Relaxed structures: P-43m Cu3NbS4(110) on F-43m ZnTe(110)

2 cells of Cu3NbS4(110) on 3 of ZnTe(110), with [1-10] along [1-1-2]; the film is strained by −3.3% and −3.3% in the plane and +2.5% along its normal. The learned potential PET-MAD placed the film on the substrate, for up to three pairs of terminations. DFT then relaxed up to 6 Å on each side of the interface, with the rest of the substrate held and the rest of the film rigid, and the same atoms of each slab alone.

The interface (30 Cu, 10 Nb, 40 S, 27 Te and 27 Zn atoms), relaxed in r2SCAN+rVV10:
134
Lattice="4.303 6.0853 0 -8.606 6.0853 0 0 0 51.84" pbc="T T F"
Te -2.155 4.4 6.644
Te 2.148 4.4 6.644
Te -2.155 10.485 6.644
Zn -4.308 5.62 7.372
Zn -0.005 5.62 7.372
Zn -4.308 11.705 7.372
Zn -2.153 3.059 8.905
Zn 2.15 3.059 8.905
Zn -2.153 9.144 8.905
Te -0.003 1.528 9.009
Te -4.306 7.613 9.009
Te -0.003 7.614 9.009
Te -2.151 4.547 11.113
Te 2.152 4.547 11.113
Te -2.151 10.633 11.113
Zn -4.302 6.075 11.156
Zn 0.001 6.075 11.156
Zn -4.302 12.16 11.156
Te 0 1.521 13.279
Zn -2.151 3.043 13.279
Zn 2.151 3.043 13.279
Te -4.303 7.607 13.279
Te 0 7.607 13.279
Zn -2.151 9.128 13.279
Zn 0 0 15.431
Te -6.454 4.564 15.431
Te -2.151 4.564 15.431
Te 2.151 4.564 15.431
Zn -4.303 6.085 15.431
Zn 0 6.085 15.431
Te 0 1.521 17.582
Zn -2.151 3.043 17.582
Zn 2.151 3.043 17.582
Te -4.303 7.607 17.582
Te 0 7.607 17.582
Zn -2.151 9.128 17.582
Te 2.131 4.544 19.74
Te -6.454 4.578 19.723
Te -2.129 4.556 19.742
Zn -4.272 6.056 19.693
Zn 4.275 6.071 19.71
Zn 0 6.121 19.768
Te -0.073 1.559 21.834
Te -4.241 7.582 21.824
Zn -6.428 9.013 21.831
Te 0.014 7.644 21.934
Zn -2.132 9.165 21.889
Zn -2.196 3.189 22.002
Zn -4.427 11.796 23.52
Zn 0.024 5.883 23.876
Te 2.107 4.312 24.026
Te -6.42 4.67 24.025
Zn -4.148 6.085 23.977
Te -2.137 4.472 24.265
S -4.556 7.893 25.593
Cu -2.641 9.089 25.744
S 0.742 6.691 26.109
Cu 2.897 6.879 26.945
S 0.474 2.268 27.105
Nb 1.072 4.616 27.256
Nb -3.442 7.311 27.548
Cu -5.897 8.486 27.49
S -1.485 8.566 27.598
S 3.339 4.788 27.727
S -2.989 5.099 27.709
Cu -0.93 6.367 27.67
Cu -0.136 2.829 29.28
S 0.043 5.097 29.331
S -4.659 7.984 29.417
S -2.265 2.006 29.548
Cu -4.298 5.715 29.503
Cu 2.203 5.655 29.493
S -6.594 5.097 29.585
Cu -2.554 8.911 29.611
Nb -1.2 1.279 31.466
S 0.973 2.065 31.466
Cu -3.351 2.794 31.472
Nb -5.503 4.322 31.466
S -3.33 5.107 31.466
S 3.084 5.053 31.469
Cu -7.654 5.837 31.472
S -1.219 8.095 31.469
S -2.263 2.034 33.378
Cu -0.076 2.766 33.441
S -6.566 5.077 33.378
Cu -4.379 5.809 33.441
Cu 2.072 5.812 33.44
Cu -2.231 8.855 33.44
S -0.113 5.075 33.504
S -4.416 8.118 33.504
S 0.933 2.01 35.416
Nb 0.951 4.322 35.413
S -3.37 5.053 35.416
S 3.125 5.107 35.413
Cu -1.199 5.837 35.419
Nb -3.352 7.365 35.413
S -1.178 8.15 35.413
Cu -5.502 8.879 35.419
S -0.111 5.077 37.325
S -4.414 8.119 37.325
Cu -0.08 2.77 37.387
Cu -4.383 5.812 37.387
Cu 2.075 5.809 37.388
Cu -2.228 8.851 37.388
S -2.265 2.033 37.45
S -6.568 5.075 37.45
Nb -1.2 1.279 39.359
S 0.973 2.065 39.36
Cu -3.351 2.794 39.365
Nb -5.503 4.322 39.359
S -3.33 5.107 39.36
S 3.084 5.053 39.363
Cu -7.654 5.837 39.365
S -1.219 8.095 39.363
S -2.271 2.034 41.261
S -6.574 5.077 41.261
Cu 2.002 5.798 41.292
Cu -2.301 8.841 41.292
Cu -0.032 2.716 41.372
Cu -4.335 5.759 41.372
S -0.13 5.019 41.453
S -4.433 8.062 41.453
S 3.163 5.164 43.168
S -1.14 8.207 43.168
S 1.001 2.032 43.318
S -3.302 5.075 43.318
Cu -1.144 5.909 43.311
Cu -5.447 8.951 43.311
Nb 0.952 4.311 43.379
Nb -3.351 7.354 43.379
Cu 2.002 6.217 44.731
Cu -2.301 9.259 44.731
S 0.015 5.404 45.234
S -4.288 8.447 45.234

The strained slab of P-43m Cu3NbS4(110) alone (30 Cu, 10 Nb and 40 S atoms), relaxed in r2SCAN+rVV10:
80
Lattice="4.303 6.0853 0 -8.606 6.0853 0 0 0 33.6" pbc="T T F"
S -4.656 8.075 6.99
S 0.736 6.27 7.317
Cu -2.815 9.251 7.312
Cu 2.749 6.805 8.443
S 0.466 2.223 8.621
Nb 1.037 4.538 8.807
Nb -3.451 7.31 8.843
S -2.995 5.082 8.929
Cu -0.943 6.327 8.889
Cu -5.862 8.523 8.928
S -1.427 8.54 8.908
S 3.311 4.76 9.253
Cu -0.147 2.874 10.786
S -0.048 5.163 10.779
Cu -4.215 5.655 10.821
S -4.569 7.918 10.792
S -2.263 2.016 10.942
Cu -2.476 8.872 10.947
S -6.559 5.073 10.961
Cu 2.127 5.701 10.953
Nb -1.176 1.28 12.852
S 0.998 2.066 12.852
Cu -3.326 2.795 12.857
Nb -5.479 4.323 12.852
S -3.305 5.108 12.852
S 3.109 5.054 12.855
Cu -7.629 5.838 12.857
S -1.194 8.096 12.855
S -2.238 2.035 14.764
Cu -0.052 2.767 14.826
S -6.541 5.078 14.764
Cu -4.355 5.81 14.826
Cu 2.096 5.813 14.826
Cu -2.207 8.856 14.826
S -0.089 5.076 14.889
S -4.392 8.119 14.889
S 0.957 2.011 16.802
Nb 0.976 4.323 16.798
S -3.346 5.054 16.802
S 3.149 5.108 16.799
Cu -1.175 5.838 16.804
Nb -3.327 7.366 16.798
S -1.154 8.151 16.799
Cu -5.478 8.88 16.804
S -0.087 5.078 18.71
S -4.39 8.12 18.71
S -2.24 2.034 18.836
Cu -0.055 2.771 18.772
S -6.543 5.076 18.836
Cu -4.358 5.813 18.772
Cu 2.1 5.81 18.773
Cu -2.203 8.852 18.773
Nb -1.176 1.28 20.745
S 0.998 2.066 20.745
Nb -5.479 4.323 20.745
S -3.305 5.108 20.745
S 3.109 5.054 20.748
S -1.194 8.096 20.748
Cu -3.326 2.795 20.751
Cu -7.629 5.838 20.751
S -2.246 2.035 22.646
S -6.549 5.078 22.646
Cu 2.027 5.799 22.678
Cu -2.276 8.841 22.678
Cu -0.008 2.717 22.758
S -0.106 5.02 22.839
Cu -4.311 5.76 22.758
S -4.409 8.063 22.839
S 3.188 5.165 24.554
S -1.115 8.207 24.554
S 1.025 2.033 24.704
S -3.278 5.076 24.704
Cu -1.119 5.91 24.696
Cu -5.422 8.952 24.696
Nb 0.977 4.312 24.765
Nb -3.326 7.355 24.765
Cu 2.026 6.218 26.117
Cu -2.277 9.26 26.117
S 0.04 5.405 26.62
S -4.263 8.448 26.62
